Relaxed point defects in Ti3GeN2 (P63/mmc)

Each is one defect in a periodic cell, named by the atoms that it adds and removes. Nearby atoms may have rearranged, and its site needn't be the most stable one. Unless it was free, the lattice is the bulk crystal's, which may come from another functional.

One N vacancy (Ge18N35Ti54), relaxed in r2SCAN:
107
Lattice="-8.991 0 0 4.4955 -7.7864 0 0 0 17.8942" pbc="T T T"
Ti -2.997 -5.191 0
Ti 0 -5.193 0.002
Ti 2.997 -5.191 0
Ti -7.491 -2.595 0.002
Ti -1.5 -2.595 0.002
Ti 0 0 0
N -2.996 -6.922 1.228
N 0 -6.922 1.23
N 2.996 -6.922 1.228
N -4.495 -4.324 1.228
N -1.499 -4.326 1.229
N 1.499 -4.326 1.229
N -5.993 -1.73 1.23
N -2.998 -1.73 1.23
N 0 -1.73 1.229
Ti -4.495 -6.056 2.398
Ti -1.499 -6.055 2.401
Ti 1.499 -6.055 2.401
Ti -5.995 -3.461 2.401
Ti -2.996 -3.461 2.401
Ti 0 -3.461 2.395
Ti -7.493 -0.865 2.401
Ti -4.495 -0.865 2.396
Ti -1.498 -0.865 2.401
Ge -4.495 -7.78 4.479
Ge -5.988 -5.194 4.479
Ge -3.003 -5.194 4.479
Ge 0 -5.184 4.476
Ge -4.495 -2.593 4.478
Ge -1.493 -2.599 4.476
Ge 1.493 -2.599 4.476
Ge -5.992 -0.001 4.478
Ge -2.999 -0.001 4.478
Ti -1.507 -6.063 6.55
Ti 1.507 -6.063 6.55
Ti -5.984 -3.465 6.55
Ti -3.007 -3.465 6.55
Ti -7.491 -0.854 6.55
Ti -1.5 -0.854 6.55
Ti -4.495 -6.056 6.585
Ti 0 -3.461 6.579
Ti -4.495 -0.865 6.56
N -2.995 -6.923 7.727
N 0 -6.922 7.717
N 2.995 -6.923 7.727
N -4.495 -4.323 7.727
N -1.502 -4.328 7.719
N 1.502 -4.328 7.719
N -5.993 -1.73 7.717
N -2.998 -1.73 7.717
N 0 -1.727 7.719
Ti -2.946 -5.162 8.9
Ti 2.946 -5.162 8.9
Ti 0 -0.058 8.9
Ti -1.507 -7.782 8.951
Ti 1.507 -7.782 8.951
Ti 0 -5.202 8.97
Ti -7.483 -2.59 8.97
Ti -4.495 -2.605 8.951
Ti -1.508 -2.59 8.97
N -1.499 -6.063 10.178
N 1.499 -6.063 10.178
N -5.988 -3.457 10.178
N -3.003 -3.457 10.178
N 0 -3.461 10.184
N -7.486 -0.861 10.178
N -4.495 -0.865 10.173
N -1.505 -0.861 10.178
Ti -2.962 -6.941 11.347
Ti 0 -6.925 11.341
Ti 2.962 -6.941 11.347
Ti -4.495 -4.285 11.347
Ti -1.51 -4.333 11.335
Ti 1.51 -4.333 11.335
Ti -5.991 -1.728 11.341
Ti -3 -1.728 11.341
Ti 0 -1.717 11.335
Ge -4.495 -7.768 13.418
Ge -5.978 -5.2 13.418
Ge -3.013 -5.2 13.418
Ge 0 -5.186 13.416
Ge -4.495 -2.596 13.415
Ge -1.495 -2.598 13.416
Ge 1.495 -2.598 13.416
Ge -5.994 0 13.415
Ge -2.997 0 13.415
Ti -2.996 -6.922 15.498
Ti 0 -6.921 15.498
Ti 2.996 -6.922 15.498
Ti -4.495 -4.325 15.498
Ti -1.499 -4.326 15.502
Ti 1.499 -4.326 15.502
Ti -5.994 -1.73 15.498
Ti -2.997 -1.73 15.498
Ti 0 -1.73 15.502
N -4.495 -6.056 16.667
N -1.498 -6.055 16.668
N 1.498 -6.055 16.668
N -5.996 -3.461 16.668
N -2.995 -3.461 16.668
N 0 -3.461 16.668
N -7.493 -0.866 16.668
N -4.495 -0.865 16.666
N -1.498 -0.866 16.668
Ti -4.495 -2.597 17.89
Ti -5.995 0.001 17.89
Ti -2.996 0.001 17.89
